Relaxed structures from a DFT study of gaseous MnOBr2; name: dibromooxomanganese

They can include metastable forms and fragments. An ion may have rearranged or come apart. Learned potentials proposed many of the starting structures.

The neutral form of MnOBr2 (2 Br, 1 Mn and 1 O atoms, quartet), relaxed in ωB97X-D3(BJ):
4
pbc="F F F"
Mn -0.031 0.045 -0.113
O -0.399 0.636 -1.502
Br -1.65 0.039 1.464
Br 2.079 -0.721 0.151

The cation of MnOBr2 (2 Br, 1 Mn and 1 O atoms, charge +1, quintet), relaxed in ωB97X-D3(BJ):
4
pbc="F F F"
Mn 0.408 -0.198 0.418
O -0.855 0.391 -0.704
Br -1.927 0.545 0.729
Br 2.374 -0.738 -0.443

The anion of MnOBr2 (2 Br, 1 Mn and 1 O atoms, charge -1, quintet), relaxed in ωB97X-D3(BJ):
4
pbc="F F F"
Mn -0.071 0.037 -0.215
O -0.614 0.295 -1.883
Br -1.554 0.122 1.717
Br 2.239 -0.454 0.382
